Relaxed point defects in Ba2GaNbO6 (Fm-3m)

Each is one defect in a periodic cell, named by the atoms that it adds and removes. Nearby atoms may have rearranged, and its site needn't be the most stable one. Unless it was free, the lattice is the bulk crystal's, which may come from another functional.

K in place of one Ba atom (Ba11Ga6KNb6O36, charge -1), loosely relaxed in r2SCAN:
60
Lattice="8.0643 -4.0321 4.0321 8.0643 4.0321 -4.0321 4.0321 8.0643 4.0321" pbc="T T T"
Ba 6.062 2.016 -2.016
O 8.05 4.022 -2.025
K 10.086 6.047 -2.022
Ga 0.007 0 0.004
Nb 4.007 0.024 0.019
Ga 8.057 0.006 -0.007
O 4.045 2.017 -0.025
O 8.068 2.018 0
O 12.094 2.014 -0.011
Ga 4.032 4.021 0.004
O 6.054 4.03 -0.004
O 10.081 4.018 0.007
Ga 12.089 4.042 -0.018
O 14.116 4.029 -0.004
Nb 8.087 4.057 -0.031
O 12.109 6.045 0.014
O 8.05 6.051 0.003
Nb 12.073 8.038 -0.032
Ga 8.073 8.054 -0.008
O 10.079 8.078 0.01
O 12.093 10.079 -0.014
Ba 10.074 -2.018 2.022
O 4.045 -0.02 2.012
O 8.064 0.002 2.011
O 12.098 -0.007 2.01
Ba 6.043 2.015 2.012
Ba 10.083 2.014 2.011
Ba 14.112 2.009 2.013
O 8.069 4.027 2.008
O 12.095 4.039 2.01
O 16.114 4.04 2.014
O 4.045 4.05 2.007
Ba 6.06 6.041 2.009
Ba 10.062 6.058 2.005
Ba 14.12 6.056 2.001
O 8.061 8.071 2.012
O 12.095 8.059 2.008
O 16.13 8.067 2.011
Ba 14.095 10.081 2.002
O 8.05 -2.02 4.015
O 10.083 0.013 4.009
O 8.065 2.015 4.022
O 12.099 2.016 4.031
O 6.044 4.035 4.025
Ga 8.058 4.032 4.02
O 10.083 4.031 4.027
Nb 12.098 4.028 4.024
O 14.111 4.035 4.024
O 8.064 6.049 4.029
O 12.094 6.046 4.022
O 16.13 6.048 4.03
O 6.046 8.048 4.012
O 10.076 8.064 4.024
O 14.114 8.062 4.029
Nb 16.128 8.066 4.029
O 18.141 8.064 4.021
Nb 8.089 -0.025 4.052
Ba 10.075 1.999 6.04
O 12.096 4.028 6.042
Ba 10.083 6.057 6.037
